Relaxed structures: LiTl2TiCl6

The outermost plane of Cl on both faces of a (10-10) film of LiTl2TiCl6 was replaced by F, Br or I. The film has 20 atoms in its cell. They relaxed, at the in-plane lattice that an earlier step gave it.

A (10-10) film of LiTl2TiCl6, about 12 Å thick (on the ordered crystal's own axes), spin-polarized, relaxed in PBEsol:
20
Lattice="6.8663 0 0 0 5.9768 0 0 0 22.9119" pbc="T T F"
Cl 3.433 1.348 6.546
Tl 0 1.494 6.966
Cl 1.712 4.155 7.517
Cl 5.154 4.155 7.517
Ti 3.433 2.77 8.431
Li 3.433 5.75 8.405
Cl 1.759 1.36 9.477
Cl 5.108 1.36 9.477
Tl 0 4.126 10.355
Cl 3.433 4.175 10.382
Cl 0 1.802 12.53
Tl 3.433 1.851 12.557
Cl 1.675 4.617 13.435
Cl 5.192 4.617 13.435
Li 0 0.227 14.507
Ti 0 3.207 14.48
Cl 1.721 1.822 15.395
Cl 5.145 1.822 15.395
Tl 3.433 4.483 15.946
Cl 0 4.629 16.366

A (10-10) film of LiTl2TiCl6, about 12 Å thick (on the ordered crystal's own axes), spin-polarized, relaxed in r2SCAN:
20
Lattice="6.8663 0 0 0 5.9768 0 0 0 22.9119" pbc="T T F"
Cl 3.433 1.388 6.455
Tl 0 1.432 6.844
Cl 1.706 4.199 7.445
Cl 5.16 4.199 7.445
Li 3.433 5.762 8.34
Ti 3.433 2.786 8.373
Cl 1.744 1.346 9.422
Cl 5.122 1.346 9.422
Cl 3.433 4.163 10.358
Tl 0 4.267 10.359
Tl 3.433 1.71 12.553
Cl 0 1.814 12.554
Cl 1.689 4.631 13.489
Cl 5.177 4.631 13.489
Ti 0 3.191 14.539
Li 0 0.214 14.572
Cl 1.727 1.778 15.467
Cl 5.139 1.778 15.467
Tl 3.433 4.544 16.068
Cl 0 4.589 16.457

A (10-10) film of LiTl2TiCl6, about 12 Å thick (on the ordered crystal's own axes), with F for the outermost Cl, spin-polarized, relaxed in PBEsol:
20
Lattice="6.8663 0 0 0 5.9768 0 0 0 22.8193" pbc="T T F"
F 3.433 1.388 7.087
Tl 0 1.515 7.067
Cl 1.741 4.113 7.397
Cl 5.126 4.113 7.397
Li 3.433 5.779 8.208
Ti 3.433 2.713 8.395
Cl 1.738 1.33 9.504
Cl 5.128 1.33 9.504
Tl 0 4.158 10.349
Cl 3.433 4.164 10.294
Cl 0 1.813 12.525
Tl 3.433 1.819 12.47
Cl 1.695 4.647 13.315
Cl 5.171 4.647 13.315
Ti 0 3.264 14.424
Li 0 0.198 14.612
Cl 1.693 1.864 15.423
Cl 5.174 1.864 15.423
F 0 4.588 15.732
Tl 3.433 4.461 15.752

A (10-10) film of LiTl2TiCl6, about 12 Å thick (on the ordered crystal's own axes), with F for the outermost Cl, spin-polarized, relaxed in r2SCAN:
20
Lattice="6.8663 0 0 0 5.9768 0 0 0 22.8193" pbc="T T F"
Tl 0 1.405 6.947
F 3.433 1.384 7.028
Cl 1.739 4.129 7.315
Cl 5.127 4.129 7.315
Li 3.433 5.778 8.129
Ti 3.433 2.714 8.339
Cl 1.724 1.298 9.443
Cl 5.142 1.298 9.443
Cl 3.433 4.152 10.264
Tl 0 4.278 10.356
Tl 3.433 1.698 12.463
Cl 0 1.825 12.555
Cl 1.709 4.678 13.376
Cl 5.158 4.678 13.376
Ti 0 3.263 14.48
Li 0 0.199 14.69
Cl 1.694 1.847 15.505
Cl 5.172 1.847 15.505
F 0 4.593 15.792
Tl 3.433 4.572 15.872

A (10-10) film of LiTl2TiCl6, about 12 Å thick (on the ordered crystal's own axes), with Br for the outermost Cl, spin-polarized, relaxed in PBEsol:
20
Lattice="6.8663 0 0 0 5.9768 0 0 0 22.8193" pbc="T T F"
Br 3.433 1.349 6.305
Tl 0 1.495 6.871
Cl 1.706 4.187 7.492
Cl 5.161 4.187 7.492
Ti 3.433 2.807 8.379
Li 3.433 5.766 8.404
Cl 1.764 1.382 9.407
Cl 5.102 1.382 9.407
Tl 0 4.133 10.322
Cl 3.433 4.19 10.352
Cl 0 1.787 12.468
Tl 3.433 1.844 12.497
Cl 1.669 4.595 13.412
Cl 5.197 4.595 13.412
Li 0 0.211 14.415
Ti 0 3.17 14.441
Cl 1.728 1.789 15.327
Cl 5.139 1.789 15.327
Tl 3.433 4.482 15.948
Br 0 4.628 16.514

A (10-10) film of LiTl2TiCl6, about 12 Å thick (on the ordered crystal's own axes), with Br for the outermost Cl, spin-polarized, relaxed in r2SCAN:
20
Lattice="6.8663 0 0 0 5.9768 0 0 0 22.8193" pbc="T T F"
Br 3.433 1.412 6.191
Tl 0 1.424 6.718
Cl 1.696 4.261 7.41
Cl 5.171 4.261 7.41
Ti 3.433 2.891 8.3
Li 3.433 5.841 8.333
Cl 1.754 1.447 9.34
Cl 5.113 1.447 9.34
Cl 3.433 4.277 10.323
Tl 0 4.236 10.406
Tl 3.433 1.741 12.413
Cl 0 1.7 12.496
Cl 1.679 4.53 13.479
Cl 5.187 4.53 13.479
Li 0 0.136 14.486
Ti 0 3.085 14.519
Cl 1.738 1.716 15.409
Cl 5.129 1.716 15.409
Tl 3.433 4.553 16.101
Br 0 4.565 16.629

A (10-10) film of LiTl2TiCl6, about 12 Å thick (on the ordered crystal's own axes), with I for the outermost Cl, spin-polarized, relaxed in PBEsol:
20
Lattice="6.8663 0 0 0 5.9768 0 0 0 22.8193" pbc="T T F"
I 3.433 1.387 6.022
Tl 0 1.503 6.814
Cl 1.698 4.256 7.522
Cl 5.168 4.256 7.522
Ti 3.433 2.879 8.368
Li 3.433 5.815 8.461
Cl 1.772 1.431 9.377
Cl 5.094 1.431 9.377
Tl 0 4.14 10.352
Cl 3.433 4.229 10.374
Cl 0 1.748 12.446
Tl 3.433 1.837 12.467
Cl 1.661 4.546 13.442
Cl 5.205 4.546 13.442
Li 0 0.162 14.358
Ti 0 3.098 14.452
Cl 1.735 1.721 15.297
Cl 5.132 1.721 15.297
Tl 3.433 4.474 16.005
I 0 4.59 16.797

A (10-10) film of LiTl2TiCl6, about 12 Å thick (on the ordered crystal's own axes), with I for the outermost Cl, spin-polarized, relaxed in r2SCAN:
20
Lattice="6.8663 0 0 0 5.9768 0 0 0 22.8193" pbc="T T F"
I 3.433 1.481 5.88
Tl 0 1.413 6.67
Cl 1.688 4.34 7.456
Cl 5.178 4.34 7.456
Ti 3.433 2.962 8.289
Li 3.433 5.888 8.407
Cl 1.762 1.495 9.308
Cl 5.105 1.495 9.308
Tl 0 4.251 10.417
Cl 3.433 4.309 10.351
Tl 3.433 1.725 12.402
Cl 0 1.668 12.469
Cl 1.672 4.481 13.512
Cl 5.195 4.481 13.512
Li 0 0.088 14.412
Ti 0 3.015 14.53
Cl 1.745 1.636 15.364
Cl 5.121 1.636 15.364
Tl 3.433 4.564 16.149
I 0 4.495 16.939
